Relaxed surfaces of NiTi4O10 (I41/a)

Miller indices refer to the conventional cell with roughly a = 8.4 Å, c = 9.4 Å. A slab's termination, or an adsorbate's site, needn't be the most stable one. Unless it was free, the lattice is the bulk crystal's, which may come from another functional.

A (211) slab with H2O added as an adsorbate (2 H, 6 Ni, 61 O and 24 Ti atoms), relaxed in r2SCAN with the first 30 atoms held:
93
Lattice="7.5731 0 0 1.1626 12.5481 0 0 0 24.1134" pbc="T T F"
O 7.648 8.498 6.136
O 5.021 11.252 6.135
O 0.85 1.072 6.231
O 5.76 3.547 6.171
O 2.993 6.101 6.165
O 2.137 10.854 6.811
O 5.681 0.72 6.881
O 2.971 3.265 6.858
O 7.751 5.867 6.875
O 5.033 8.364 6.925
Ti 1.918 4.947 7.05
Ni 6.588 7.341 7.039
Ti 3.967 10.062 6.986
Ti 4.677 2.4 7.09
Ti 8.603 12.37 7.151
O 0.605 3.492 7.546
O 2.63 8.537 7.452
Ti 8.439 9.391 7.467
O 3.378 0.912 7.598
Ti 1.732 1.891 7.582
Ti 6.562 4.455 7.554
O 5.423 6.051 7.589
Ti 3.718 7.034 7.588
O 7.287 10.975 7.576
Ni 5.727 12.016 7.668
O 7.363 8.143 8.439
O 2.549 5.625 8.549
O 4.577 10.751 8.505
O 0.536 0.553 8.646
O 5.342 3.191 8.558
O 1.99 2.234 9.599
O 3.942 7.328 9.624
O 1.246 9.751 9.588
O 6.077 12.353 9.556
O 6.871 4.867 9.66
Ni 0.882 0.971 10.429
O 6.887 2 10.508
Ti 5.747 3.614 10.494
Ti 2.815 5.928 10.53
Ti 7.628 8.522 10.505
O 5.978 9.45 10.52
Ti 4.88 11.089 10.489
O 3.233 12.069 10.516
O 3.984 4.464 10.551
O 1.132 6.923 10.57
O 4.452 2.119 11.049
Ti 5.614 0.657 11.083
Ti 2.711 2.987 11.129
O 6.375 7.085 11.116
Ti 4.719 8.052 11.112
O 3.615 9.689 11.084
Ti 1.968 10.623 11.077
O 8.475 12.233 11.085
O 1.559 4.605 11.152
Ni 7.561 5.64 11.245
O 1.576 1.732 11.976
O 6.436 4.372 12.031
O 3.564 6.758 12.043
O 8.333 9.421 11.993
O 5.649 11.816 11.981
O 5.874 0.96 13.065
O 3.105 3.361 13.056
O 7.883 6.034 13.071
O 5.008 8.39 13.113
O 2.211 11.013 13.164
Ni 3.844 7.11 13.906
O 2.252 8.136 13.903
O 2.986 0.512 14.032
Ti 6.722 4.723 14.044
O 5.055 5.681 14.049
Ti 5.859 12.102 14.02
Ti 1.861 2.126 14.065
O 7.825 3.09 14.075
Ti 1.123 9.715 14.067
O 6.919 10.573 14.124
Ti 3.767 4.169 14.517
Ti 6.503 1.642 14.565
Ti 5.594 9.076 14.634
Ni 2.98 11.773 14.586
O 2.749 5.838 14.673
Ti 0.998 6.782 14.663
O 4.542 10.762 14.715
O 0.669 0.712 14.753
O 5.459 3.311 14.757
O 7.412 8.298 14.852
O 5.431 0.47 15.443
O 2.668 3.037 15.442
O 1.916 10.575 15.442
O 7.551 5.483 15.458
O 4.453 7.908 15.481
H 2.84 7.595 16.416
O 1.884 7.458 16.597
H 1.56 8.318 16.889

A (211) slab with H2O added as an adsorbate (2 H, 6 Ni, 61 O and 24 Ti atoms), relaxed in r2SCAN with the first 30 atoms held:
93
Lattice="7.5731 0 0 1.1626 12.5481 0 0 0 24.1134" pbc="T T F"
O 7.648 8.498 6.136
O 5.021 11.252 6.135
O 0.85 1.072 6.231
O 5.76 3.547 6.171
O 2.993 6.101 6.165
O 2.137 10.854 6.811
O 5.681 0.72 6.881
O 2.971 3.265 6.858
O 7.751 5.867 6.875
O 5.033 8.364 6.925
Ti 1.918 4.947 7.05
Ni 6.588 7.341 7.039
Ti 3.967 10.062 6.986
Ti 4.677 2.4 7.09
Ti 8.603 12.37 7.151
O 0.605 3.492 7.546
O 2.63 8.537 7.452
Ti 8.439 9.391 7.467
O 3.378 0.912 7.598
Ti 1.732 1.891 7.582
Ti 6.562 4.455 7.554
O 5.423 6.051 7.589
Ti 3.718 7.034 7.588
O 7.287 10.975 7.576
Ni 5.727 12.016 7.668
O 7.363 8.143 8.439
O 2.549 5.625 8.549
O 4.577 10.751 8.505
O 0.536 0.553 8.646
O 5.342 3.191 8.558
O 6.081 12.351 9.543
O 1.989 2.222 9.591
O 6.852 4.866 9.633
O 1.231 9.761 9.594
O 3.954 7.336 9.679
Ni 0.88 0.966 10.428
O 6.883 1.995 10.498
Ti 5.725 3.613 10.488
Ti 2.858 6.001 10.519
O 1.125 6.909 10.515
Ti 7.618 8.509 10.506
Ti 4.864 11.074 10.48
O 3.224 12.062 10.513
O 3.99 4.487 10.569
O 5.984 9.458 10.576
O 4.449 2.131 11.029
Ti 5.601 0.666 11.05
Ti 2.689 3.034 11.099
O 1.554 4.595 11.087
O 6.375 7.079 11.115
O 3.613 9.696 11.094
Ti 1.953 10.618 11.081
O 8.471 12.234 11.109
Ni 7.569 5.619 11.183
Ti 4.736 8.08 11.277
O 1.582 1.742 11.965
O 6.462 4.355 12.009
O 8.38 9.36 12.006
O 5.623 11.836 11.964
O 3.492 6.789 12.088
O 3.097 3.377 13.04
O 7.934 6.01 12.972
O 5.829 0.958 13.06
O 5.003 8.384 13.213
O 2.246 10.95 13.175
Ni 3.887 7.096 13.948
O 2.967 0.483 14.034
Ti 1.852 2.124 14.005
Ti 6.7 4.697 14.023
O 5.052 5.633 13.957
O 6.85 10.517 14.048
Ti 5.878 12.079 13.96
O 7.805 3.077 14.052
O 2.323 8.154 14.094
Ti 1.111 9.707 14.086
Ti 3.748 4.153 14.521
Ti 1.068 6.692 14.471
Ti 6.462 1.644 14.561
Ni 2.877 11.833 14.591
O 0.618 0.737 14.691
O 2.757 5.799 14.736
O 5.457 3.307 14.787
O 7.534 8.222 14.855
O 4.392 10.768 14.882
Ti 5.779 8.916 14.975
O 5.432 0.41 15.419
O 2.659 2.99 15.412
O 7.568 5.503 15.383
O 1.757 10.696 15.448
O 4.58 7.681 15.505
H 4.522 10.737 15.857
O 5.884 9.772 16.635
H 6.618 10.347 16.885

A (211) slab with H2O added as an adsorbate (2 H, 6 Ni, 61 O and 24 Ti atoms), relaxed in r2SCAN with the first 30 atoms held:
93
Lattice="7.5731 0 0 1.1626 12.5481 0 0 0 24.1134" pbc="T T F"
O 7.648 8.498 6.136
O 5.021 11.252 6.135
O 0.85 1.072 6.231
O 5.76 3.547 6.171
O 2.993 6.101 6.165
O 2.137 10.854 6.811
O 5.681 0.72 6.881
O 2.971 3.265 6.858
O 7.751 5.867 6.875
O 5.033 8.364 6.925
Ti 1.918 4.947 7.05
Ni 6.588 7.341 7.039
Ti 3.967 10.062 6.986
Ti 4.677 2.4 7.09
Ti 8.603 12.37 7.151
O 0.605 3.492 7.546
O 2.63 8.537 7.452
Ti 8.439 9.391 7.467
O 3.378 0.912 7.598
Ti 1.732 1.891 7.582
Ti 6.562 4.455 7.554
O 5.423 6.051 7.589
Ti 3.718 7.034 7.588
O 7.287 10.975 7.576
Ni 5.727 12.016 7.668
O 7.363 8.143 8.439
O 2.549 5.625 8.549
O 4.577 10.751 8.505
O 0.536 0.553 8.646
O 5.342 3.191 8.558
O 2.005 2.233 9.621
O 6.856 4.849 9.629
O 3.939 7.329 9.62
O 1.235 9.755 9.6
O 6.075 12.359 9.559
Ni 0.889 0.97 10.43
O 6.884 1.992 10.502
Ti 5.723 3.589 10.481
Ti 2.812 5.93 10.522
O 1.113 6.909 10.506
Ti 7.628 8.524 10.511
O 5.981 9.454 10.534
Ti 4.877 11.095 10.492
O 3.234 12.069 10.527
O 3.988 4.477 10.577
Ti 5.622 0.647 11.087
O 4.456 2.123 11.078
O 1.552 4.601 11.121
O 6.355 7.071 11.077
Ti 4.713 8.058 11.104
O 3.614 9.692 11.074
Ti 1.962 10.615 11.096
O 8.477 12.226 11.09
Ti 2.709 2.991 11.184
Ni 7.549 5.625 11.171
O 1.574 1.728 11.985
O 6.463 4.35 11.997
O 3.49 6.82 12.038
O 8.359 9.38 12.011
O 5.653 11.811 11.987
O 7.883 6.053 12.953
O 5.894 0.944 13.066
O 3.094 3.394 13.127
O 5.003 8.389 13.108
O 2.227 10.991 13.179
O 5.026 5.652 13.905
Ni 3.846 7.107 13.904
O 3.005 0.525 14.032
Ti 6.67 4.682 13.983
O 2.287 8.161 14.048
Ti 5.864 12.101 14.03
Ti 1.892 2.155 14.079
O 7.831 3.094 14.066
Ti 1.138 9.741 14.137
O 6.933 10.572 14.149
Ti 0.96 6.759 14.454
Ti 6.535 1.624 14.559
Ti 5.609 9.065 14.629
Ni 2.994 11.79 14.585
O 0.681 0.713 14.746
Ti 3.766 4.202 14.682
O 2.709 5.865 14.672
O 4.551 10.754 14.716
O 5.475 3.31 14.757
O 7.436 8.281 14.817
O 5.442 0.475 15.445
O 7.51 5.525 15.368
O 2.651 3.008 15.504
O 4.583 7.797 15.477
O 1.92 10.635 15.476
H 4.468 6.118 16.412
O 4.421 5.157 16.599
H 5.315 4.911 16.863

A (211) slab with H2O added as an adsorbate (2 H, 6 Ni, 61 O and 24 Ti atoms), relaxed in r2SCAN with the first 30 atoms held:
93
Lattice="7.5731 0 0 1.1626 12.5481 0 0 0 24.1134" pbc="T T F"
O 7.648 8.498 6.136
O 5.021 11.252 6.135
O 0.85 1.072 6.231
O 5.76 3.547 6.171
O 2.993 6.101 6.165
O 2.137 10.854 6.811
O 5.681 0.72 6.881
O 2.971 3.265 6.858
O 7.751 5.867 6.875
O 5.033 8.364 6.925
Ti 1.918 4.947 7.05
Ni 6.588 7.341 7.039
Ti 3.967 10.062 6.986
Ti 4.677 2.4 7.09
Ti 8.603 12.37 7.151
O 0.605 3.492 7.546
O 2.63 8.537 7.452
Ti 8.439 9.391 7.467
O 3.378 0.912 7.598
Ti 1.732 1.891 7.582
Ti 6.562 4.455 7.554
O 5.423 6.051 7.589
Ti 3.718 7.034 7.588
O 7.287 10.975 7.576
Ni 5.727 12.016 7.668
O 7.363 8.143 8.439
O 2.549 5.625 8.549
O 4.577 10.751 8.505
O 0.536 0.553 8.646
O 5.342 3.191 8.558
O 1.994 2.228 9.596
O 6.853 4.861 9.636
O 1.238 9.756 9.595
O 6.078 12.357 9.55
O 3.943 7.332 9.651
Ni 0.884 0.969 10.428
O 6.887 2 10.499
Ti 5.728 3.607 10.491
Ti 2.83 5.959 10.529
O 1.122 6.911 10.523
Ti 7.63 8.524 10.512
O 5.984 9.455 10.548
Ti 4.879 11.085 10.483
O 3.236 12.069 10.524
O 3.985 4.479 10.563
O 4.449 2.128 11.046
Ti 5.616 0.663 11.071
Ti 2.697 3.006 11.12
O 1.551 4.599 11.1
O 6.368 7.077 11.1
O 3.62 9.693 11.087
Ti 1.967 10.618 11.088
O 8.475 12.233 11.088
Ni 7.555 5.625 11.185
Ti 4.724 8.057 11.172
O 1.574 1.746 11.974
O 6.441 4.366 12.018
O 8.37 9.38 12.005
O 5.661 11.823 11.972
O 3.522 6.784 12.074
O 7.913 6.022 12.969
O 5.872 0.984 13.06
O 3.089 3.403 13.056
O 5.029 8.393 13.156
O 2.218 11.01 13.155
O 3.001 0.552 14.01
Ti 6.7 4.698 14.035
O 5.06 5.672 14.022
Ni 3.88 7.126 13.957
O 2.32 8.163 14.04
Ti 5.859 12.084 13.978
Ti 1.859 2.14 14.053
O 7.811 3.09 14.068
Ti 1.158 9.738 14.115
O 6.965 10.596 14.123
Ti 3.752 4.187 14.527
Ti 1.012 6.753 14.459
Ti 6.495 1.632 14.57
O 4.541 10.791 14.642
Ni 2.995 11.807 14.551
O 0.67 0.729 14.741
O 2.757 5.863 14.744
Ti 5.666 9.074 14.726
O 5.457 3.319 14.778
O 7.478 8.273 14.776
O 5.439 0.434 15.445
O 2.663 3.042 15.442
O 7.583 5.519 15.386
O 4.564 7.86 15.498
O 1.939 10.642 15.459
H 6.412 10.756 16.746
O 6.072 9.849 16.78
H 5.26 9.88 17.298

A (211) slab with NH3 added as an adsorbate (3 H, 1 N, 6 Ni, 60 O and 24 Ti atoms), relaxed in r2SCAN with the first 30 atoms held:
94
Lattice="7.5731 0 0 1.1626 12.5481 0 0 0 24.1134" pbc="T T F"
O 7.648 8.498 6.136
O 5.021 11.252 6.135
O 0.85 1.072 6.231
O 5.76 3.547 6.171
O 2.993 6.101 6.165
O 2.137 10.854 6.811
O 5.681 0.72 6.881
O 2.971 3.265 6.858
O 7.751 5.867 6.875
O 5.033 8.364 6.925
Ti 1.918 4.947 7.05
Ni 6.588 7.341 7.039
Ti 3.967 10.062 6.986
Ti 4.677 2.4 7.09
Ti 8.603 12.37 7.151
O 0.605 3.492 7.546
O 2.63 8.537 7.452
Ti 8.439 9.391 7.467
O 3.378 0.912 7.598
Ti 1.732 1.891 7.582
Ti 6.562 4.455 7.554
O 5.423 6.051 7.589
Ti 3.718 7.034 7.588
O 7.287 10.975 7.576
Ni 5.727 12.016 7.668
O 7.363 8.143 8.439
O 2.549 5.625 8.549
O 4.577 10.751 8.505
O 0.536 0.553 8.646
O 5.342 3.191 8.558
O 1.993 2.227 9.595
O 6.852 4.859 9.637
O 1.237 9.757 9.594
O 6.079 12.355 9.551
O 3.943 7.334 9.65
Ni 0.884 0.969 10.429
O 6.886 1.999 10.499
Ti 5.726 3.607 10.491
Ti 2.83 5.962 10.528
O 1.119 6.91 10.52
Ti 7.627 8.523 10.511
Ti 4.879 11.084 10.485
O 3.235 12.069 10.522
O 3.984 4.477 10.561
O 5.985 9.456 10.552
O 4.449 2.127 11.045
Ti 5.615 0.663 11.071
Ti 2.695 3.009 11.117
O 1.55 4.598 11.102
O 6.367 7.077 11.098
O 3.619 9.694 11.087
Ti 1.967 10.617 11.085
O 8.475 12.232 11.091
Ni 7.554 5.624 11.184
Ti 4.722 8.057 11.179
O 1.575 1.746 11.975
O 6.441 4.365 12.019
O 8.376 9.378 12.006
O 5.657 11.826 11.974
O 3.516 6.779 12.067
O 7.908 6.031 12.969
O 5.874 0.983 13.058
O 3.092 3.401 13.054
O 5.02 8.385 13.156
O 2.227 11.011 13.162
O 3.003 0.546 14.014
Ti 6.699 4.702 14.036
O 5.059 5.672 14.02
Ni 3.879 7.124 13.955
O 2.318 8.165 14.04
Ti 5.868 12.09 13.988
Ti 1.862 2.139 14.05
O 7.819 3.096 14.073
Ti 1.159 9.74 14.112
O 6.965 10.591 14.103
Ti 3.752 4.189 14.523
Ti 1.013 6.757 14.457
Ti 6.5 1.638 14.564
Ni 2.998 11.807 14.561
O 0.675 0.729 14.741
O 2.75 5.859 14.742
Ti 5.663 9.09 14.738
O 4.551 10.793 14.67
O 5.46 3.322 14.775
O 7.487 8.284 14.815
O 5.449 0.444 15.442
O 2.671 3.037 15.441
O 7.579 5.528 15.389
O 4.559 7.849 15.492
O 1.934 10.639 15.465
N 6.026 9.758 16.863
H 6.595 10.6 16.904
H 5.132 9.955 17.299
H 6.485 9.029 17.396

A (211) slab with NH3 added as an adsorbate (3 H, 1 N, 6 Ni, 60 O and 24 Ti atoms), relaxed in r2SCAN with the first 30 atoms held:
94
Lattice="7.5731 0 0 1.1626 12.5481 0 0 0 24.1134" pbc="T T F"
O 7.648 8.498 6.136
O 5.021 11.252 6.135
O 0.85 1.072 6.231
O 5.76 3.547 6.171
O 2.993 6.101 6.165
O 2.137 10.854 6.811
O 5.681 0.72 6.881
O 2.971 3.265 6.858
O 7.751 5.867 6.875
O 5.033 8.364 6.925
Ti 1.918 4.947 7.05
Ni 6.588 7.341 7.039
Ti 3.967 10.062 6.986
Ti 4.677 2.4 7.09
Ti 8.603 12.37 7.151
O 0.605 3.492 7.546
O 2.63 8.537 7.452
Ti 8.439 9.391 7.467
O 3.378 0.912 7.598
Ti 1.732 1.891 7.582
Ti 6.562 4.455 7.554
O 5.423 6.051 7.589
Ti 3.718 7.034 7.588
O 7.287 10.975 7.576
Ni 5.727 12.016 7.668
O 7.363 8.143 8.439
O 2.549 5.625 8.549
O 4.577 10.751 8.505
O 0.536 0.553 8.646
O 5.342 3.191 8.558
O 2.005 2.234 9.619
O 6.857 4.849 9.63
O 3.936 7.33 9.623
O 1.238 9.755 9.598
O 6.075 12.359 9.556
Ni 0.89 0.971 10.428
O 6.886 1.997 10.502
Ti 5.724 3.595 10.484
Ti 2.816 5.931 10.527
O 1.118 6.913 10.511
Ti 7.63 8.527 10.511
O 5.983 9.457 10.535
Ti 4.878 11.096 10.492
O 3.237 12.071 10.524
O 3.99 4.477 10.574
Ti 5.624 0.651 11.08
O 4.456 2.125 11.077
O 1.552 4.603 11.122
O 6.358 7.074 11.071
Ti 4.715 8.058 11.107
O 3.616 9.694 11.074
Ti 1.964 10.618 11.092
O 8.477 12.226 11.082
Ti 2.707 2.99 11.184
Ni 7.55 5.629 11.171
O 1.57 1.727 11.982
O 6.455 4.363 12.005
O 3.508 6.81 12.048
O 8.36 9.389 12.01
O 5.655 11.818 11.986
O 7.881 6.061 12.949
O 5.91 0.944 13.057
O 3.089 3.391 13.121
O 5.018 8.394 13.106
O 2.236 11.004 13.175
Ni 3.857 7.122 13.918
O 3.015 0.538 14.031
Ti 6.697 4.688 13.993
O 5.037 5.665 13.965
O 2.3 8.174 14.037
Ti 5.877 12.114 14.024
Ti 1.909 2.168 14.087
O 7.845 3.107 14.07
Ti 1.151 9.758 14.136
O 6.954 10.595 14.155
Ti 0.971 6.777 14.442
Ti 6.548 1.631 14.546
Ti 5.621 9.083 14.621
Ni 3.005 11.804 14.579
O 0.689 0.722 14.749
O 5.486 3.314 14.735
Ti 3.789 4.218 14.677
O 2.713 5.879 14.677
O 4.564 10.773 14.706
O 7.448 8.296 14.813
O 5.447 0.5 15.442
O 7.55 5.532 15.37
O 2.656 3.012 15.511
O 4.583 7.85 15.478
O 1.937 10.647 15.477
H 4.539 6.01 16.588
N 4.317 5.022 16.717
H 5.109 4.572 17.161
H 3.522 4.95 17.34

A (211) slab with NH3 added as an adsorbate (3 H, 1 N, 6 Ni, 60 O and 24 Ti atoms), relaxed in r2SCAN with the first 30 atoms held:
94
Lattice="7.5731 0 0 1.1626 12.5481 0 0 0 24.1134" pbc="T T F"
O 7.648 8.498 6.136
O 5.021 11.252 6.135
O 0.85 1.072 6.231
O 5.76 3.547 6.171
O 2.993 6.101 6.165
O 2.137 10.854 6.811
O 5.681 0.72 6.881
O 2.971 3.265 6.858
O 7.751 5.867 6.875
O 5.033 8.364 6.925
Ti 1.918 4.947 7.05
Ni 6.588 7.341 7.039
Ti 3.967 10.062 6.986
Ti 4.677 2.4 7.09
Ti 8.603 12.37 7.151
O 0.605 3.492 7.546
O 2.63 8.537 7.452
Ti 8.439 9.391 7.467
O 3.378 0.912 7.598
Ti 1.732 1.891 7.582
Ti 6.562 4.455 7.554
O 5.423 6.051 7.589
Ti 3.718 7.034 7.588
O 7.287 10.975 7.576
Ni 5.727 12.016 7.668
O 7.363 8.143 8.439
O 2.549 5.625 8.549
O 4.577 10.751 8.505
O 0.536 0.553 8.646
O 5.342 3.191 8.558
O 1.997 2.226 9.594
O 6.859 4.851 9.63
O 3.934 7.329 9.628
O 1.237 9.758 9.6
O 6.08 12.357 9.587
Ni 0.889 0.964 10.429
O 6.892 1.998 10.528
Ti 5.735 3.585 10.48
O 3.98 4.468 10.547
Ti 2.813 5.945 10.529
O 1.12 6.915 10.515
Ti 7.629 8.533 10.515
O 5.982 9.457 10.537
Ti 4.904 11.113 10.486
O 3.237 12.065 10.525
O 4.46 2.123 11.066
Ti 2.717 3.006 11.106
O 1.546 4.601 11.109
O 6.36 7.08 11.075
Ti 4.71 8.062 11.118
O 3.616 9.688 11.072
Ti 1.977 10.61 11.095
O 8.485 12.234 11.106
Ti 5.635 0.659 11.173
Ni 7.545 5.635 11.173
O 1.598 1.731 11.968
O 6.426 4.386 12.002
O 8.36 9.387 12.013
O 5.663 11.803 12.007
O 3.516 6.786 12.056
O 3.092 3.403 13.037
O 7.884 6.054 12.961
O 5.884 0.967 13.128
O 5.012 8.388 13.108
O 2.24 10.985 13.174
Ni 3.861 7.123 13.945
O 3.02 0.54 14.022
Ti 1.841 2.121 14
O 7.802 3.083 13.994
Ti 6.684 4.687 13.995
O 5.043 5.677 14.013
O 2.295 8.155 14.04
Ti 5.899 12.122 14.032
Ti 1.157 9.749 14.148
O 6.973 10.597 14.179
Ti 3.728 4.19 14.511
Ti 0.975 6.762 14.463
Ti 5.624 9.08 14.623
Ni 3.022 11.792 14.564
O 0.694 0.712 14.723
Ti 6.525 1.663 14.716
O 2.742 5.873 14.739
O 4.568 10.771 14.686
O 5.436 3.342 14.764
O 7.454 8.277 14.82
O 2.617 3.053 15.421
O 7.588 5.473 15.372
O 5.411 0.465 15.503
O 4.572 7.888 15.481
O 1.959 10.64 15.48
H 7.758 3.174 16.744
N 7.162 2.351 16.792
H 7.681 1.622 17.268
H 6.355 2.58 17.36

A (211) slab with NH3 added as an adsorbate (3 H, 1 N, 6 Ni, 60 O and 24 Ti atoms), relaxed in r2SCAN with the first 30 atoms held:
94
Lattice="7.5731 0 0 1.1626 12.5481 0 0 0 24.1134" pbc="T T F"
O 7.648 8.498 6.136
O 5.021 11.252 6.135
O 0.85 1.072 6.231
O 5.76 3.547 6.171
O 2.993 6.101 6.165
O 2.137 10.854 6.811
O 5.681 0.72 6.881
O 2.971 3.265 6.858
O 7.751 5.867 6.875
O 5.033 8.364 6.925
Ti 1.918 4.947 7.05
Ni 6.588 7.341 7.039
Ti 3.967 10.062 6.986
Ti 4.677 2.4 7.09
Ti 8.603 12.37 7.151
O 0.605 3.492 7.546
O 2.63 8.537 7.452
Ti 8.439 9.391 7.467
O 3.378 0.912 7.598
Ti 1.732 1.891 7.582
Ti 6.562 4.455 7.554
O 5.423 6.051 7.589
Ti 3.718 7.034 7.588
O 7.287 10.975 7.576
Ni 5.727 12.016 7.668
O 7.363 8.143 8.439
O 2.549 5.625 8.549
O 4.577 10.751 8.505
O 0.536 0.553 8.646
O 5.342 3.191 8.558
O 1.992 2.227 9.611
O 6.869 4.837 9.649
O 3.947 7.328 9.636
O 1.241 9.765 9.584
O 6.083 12.359 9.563
Ni 0.884 0.965 10.438
Ti 7.622 8.494 10.374
O 6.885 2.007 10.532
Ti 5.731 3.593 10.489
Ti 2.823 5.943 10.522
O 1.119 6.888 10.498
Ti 4.888 11.085 10.486
O 3.234 12.056 10.51
O 3.986 4.471 10.563
O 6.003 9.466 10.554
O 3.632 9.678 11.046
Ti 5.613 0.651 11.085
O 4.451 2.123 11.067
Ti 2.702 2.998 11.126
O 1.56 4.598 11.14
O 6.356 7.067 11.062
Ti 4.729 8.05 11.126
Ti 1.991 10.628 11.105
O 8.471 12.229 11.099
Ni 7.55 5.627 11.185
O 1.604 1.738 12.012
O 6.423 4.392 12.037
O 8.36 9.266 11.993
O 5.633 11.85 12
O 3.527 6.811 12.054
O 7.902 6.082 12.978
O 2.309 10.934 13.042
O 5.9 0.992 13.093
O 3.124 3.426 13.069
O 5.049 8.418 13.164
Ti 1.235 9.729 13.784
O 7.842 3.136 14.049
Ti 6.688 4.715 14.014
Ni 3.864 7.138 13.959
O 7.029 10.607 13.976
Ti 5.856 12.19 14.035
O 3.077 0.592 14.108
Ti 1.875 2.157 14.058
O 5.072 5.719 14.091
O 2.351 8.228 14.135
Ti 3.762 4.205 14.535
Ti 0.973 6.772 14.482
Ti 5.825 9.266 14.511
Ti 6.562 1.668 14.584
O 0.718 0.798 14.837
O 5.483 3.341 14.781
O 2.744 5.905 14.763
O 7.457 8.318 14.844
Ni 3.089 11.892 14.779
O 4.691 10.773 14.863
O 7.589 5.546 15.402
O 5.537 0.446 15.474
O 2.672 3.095 15.461
O 4.559 7.901 15.638
O 1.904 10.661 15.565
H 1.217 11.177 16.008
H 3.141 9.139 16.27
N 3.724 8.351 16.57
H 3.235 7.588 17.025

A (211) slab with NH3 added as an adsorbate (3 H, 1 N, 6 Ni, 60 O and 24 Ti atoms), relaxed in r2SCAN with the first 30 atoms held:
94
Lattice="7.5731 0 0 1.1626 12.5481 0 0 0 24.1134" pbc="T T F"
O 7.648 8.498 6.136
O 5.021 11.252 6.135
O 0.85 1.072 6.231
O 5.76 3.547 6.171
O 2.993 6.101 6.165
O 2.137 10.854 6.811
O 5.681 0.72 6.881
O 2.971 3.265 6.858
O 7.751 5.867 6.875
O 5.033 8.364 6.925
Ti 1.918 4.947 7.05
Ni 6.588 7.341 7.039
Ti 3.967 10.062 6.986
Ti 4.677 2.4 7.09
Ti 8.603 12.37 7.151
O 0.605 3.492 7.546
O 2.63 8.537 7.452
Ti 8.439 9.391 7.467
O 3.378 0.912 7.598
Ti 1.732 1.891 7.582
Ti 6.562 4.455 7.554
O 5.423 6.051 7.589
Ti 3.718 7.034 7.588
O 7.287 10.975 7.576
Ni 5.727 12.016 7.668
O 7.363 8.143 8.439
O 2.549 5.625 8.549
O 4.577 10.751 8.505
O 0.536 0.553 8.646
O 5.342 3.191 8.558
O 6.079 12.36 9.547
O 1.995 2.227 9.594
O 6.858 4.854 9.634
O 3.931 7.336 9.634
O 1.244 9.765 9.641
Ni 0.885 0.968 10.427
O 6.886 1.997 10.493
Ti 5.731 3.603 10.488
Ti 2.817 5.964 10.532
O 1.12 6.919 10.517
Ti 7.659 8.562 10.516
O 5.981 9.454 10.53
Ti 4.861 11.083 10.479
O 3.241 12.079 10.548
O 3.983 4.478 10.554
O 4.452 2.125 11.05
Ti 5.619 0.653 11.063
Ti 2.711 3.018 11.103
O 1.55 4.607 11.106
O 6.354 7.063 11.078
Ti 4.749 8.046 11.122
O 3.622 9.7 11.102
O 8.483 12.237 11.105
Ni 7.55 5.634 11.177
Ti 1.979 10.629 11.218
O 1.566 1.764 11.967
O 6.443 4.371 12.014
O 8.346 9.366 12.042
O 5.678 11.809 11.969
O 3.522 6.788 12.066
O 3.091 3.405 13.04
O 7.896 6.053 12.963
O 5.879 0.974 13.061
O 5.039 8.379 13.113
O 2.282 11.026 13.217
Ni 3.881 7.122 13.95
O 2.984 0.512 13.981
Ti 1.849 2.107 13.99
Ti 6.705 4.703 14.024
O 5.053 5.666 14.022
Ti 5.864 12.089 13.96
O 7.809 3.086 14.055
O 2.326 8.174 14.052
Ti 1.207 9.792 14.166
O 6.985 10.621 14.153
Ti 3.735 4.176 14.521
Ti 1.001 6.783 14.452
Ti 6.477 1.647 14.573
Ti 5.668 9.062 14.627
O 2.753 5.87 14.735
O 4.612 10.764 14.736
O 0.659 0.754 14.794
O 5.453 3.329 14.775
O 7.479 8.298 14.821
Ni 3.029 11.809 14.767
O 2.667 2.997 15.421
O 7.595 5.522 15.375
O 5.369 0.503 15.45
O 4.603 7.886 15.486
O 1.917 10.595 15.592
H 3.443 0.141 16.434
N 3.63 12.39 16.494
H 1.876 0.612 16.788
H 3.516 11.584 17.1

A (211) slab (6 Ni, 60 O and 24 Ti atoms), relaxed in r2SCAN with the first 30 atoms held:
90
Lattice="7.5731 0 0 1.1626 12.5481 0 0 0 24.1134" pbc="T T F"
O 7.648 8.498 6.136
O 5.021 11.252 6.135
O 0.85 1.072 6.231
O 5.76 3.547 6.171
O 2.993 6.101 6.165
O 2.137 10.854 6.811
O 5.681 0.72 6.881
O 2.971 3.265 6.858
O 7.751 5.867 6.875
O 5.033 8.364 6.925
Ti 1.918 4.947 7.05
Ni 6.588 7.341 7.039
Ti 3.967 10.062 6.986
Ti 4.677 2.4 7.09
Ti 8.603 12.37 7.151
O 0.605 3.492 7.546
O 2.63 8.537 7.452
Ti 8.439 9.391 7.467
O 3.378 0.912 7.598
Ti 1.732 1.891 7.582
Ti 6.562 4.455 7.554
O 5.423 6.051 7.589
Ti 3.718 7.034 7.588
O 7.287 10.975 7.576
Ni 5.727 12.016 7.668
O 7.363 8.143 8.439
O 2.549 5.625 8.549
O 4.577 10.751 8.505
O 0.536 0.553 8.646
O 5.342 3.191 8.558
O 1.996 2.23 9.598
O 6.857 4.858 9.637
O 3.939 7.331 9.628
O 1.24 9.76 9.601
O 6.079 12.357 9.558
Ni 0.887 0.97 10.43
O 6.888 1.999 10.504
Ti 5.733 3.603 10.491
Ti 2.821 5.946 10.529
O 1.122 6.916 10.52
Ti 7.633 8.531 10.516
O 5.984 9.457 10.536
Ti 4.883 11.094 10.492
O 3.238 12.072 10.527
O 3.986 4.477 10.561
Ti 5.619 0.656 11.085
O 4.453 2.125 11.053
Ti 2.705 2.999 11.123
O 1.551 4.602 11.109
O 6.365 7.078 11.088
Ti 4.72 8.056 11.122
O 3.618 9.693 11.078
Ti 1.969 10.618 11.097
O 8.48 12.234 11.094
Ni 7.553 5.632 11.184
O 1.582 1.745 11.977
O 6.444 4.372 12.016
O 8.363 9.391 12.013
O 5.664 11.819 11.985
O 3.523 6.793 12.057
O 7.905 6.048 12.969
O 5.89 0.976 13.066
O 3.098 3.408 13.057
O 5.025 8.398 13.11
O 2.24 11.008 13.176
Ni 3.874 7.133 13.946
O 3.016 0.55 14.024
Ti 6.707 4.71 14.032
O 5.061 5.689 14.014
O 2.314 8.174 14.036
Ti 5.884 12.116 14.027
Ti 1.877 2.146 14.061
O 7.834 3.109 14.066
Ti 1.162 9.758 14.145
O 6.972 10.612 14.162
Ti 3.762 4.201 14.525
Ti 0.999 6.778 14.464
Ti 6.52 1.655 14.566
Ti 5.635 9.086 14.629
Ni 3.014 11.808 14.577
O 0.688 0.735 14.74
O 2.758 5.881 14.734
O 4.569 10.785 14.692
O 5.468 3.337 14.758
O 7.464 8.295 14.803
O 5.444 0.501 15.45
O 2.678 3.055 15.443
O 7.587 5.529 15.384
O 4.581 7.896 15.479
O 1.954 10.649 15.478
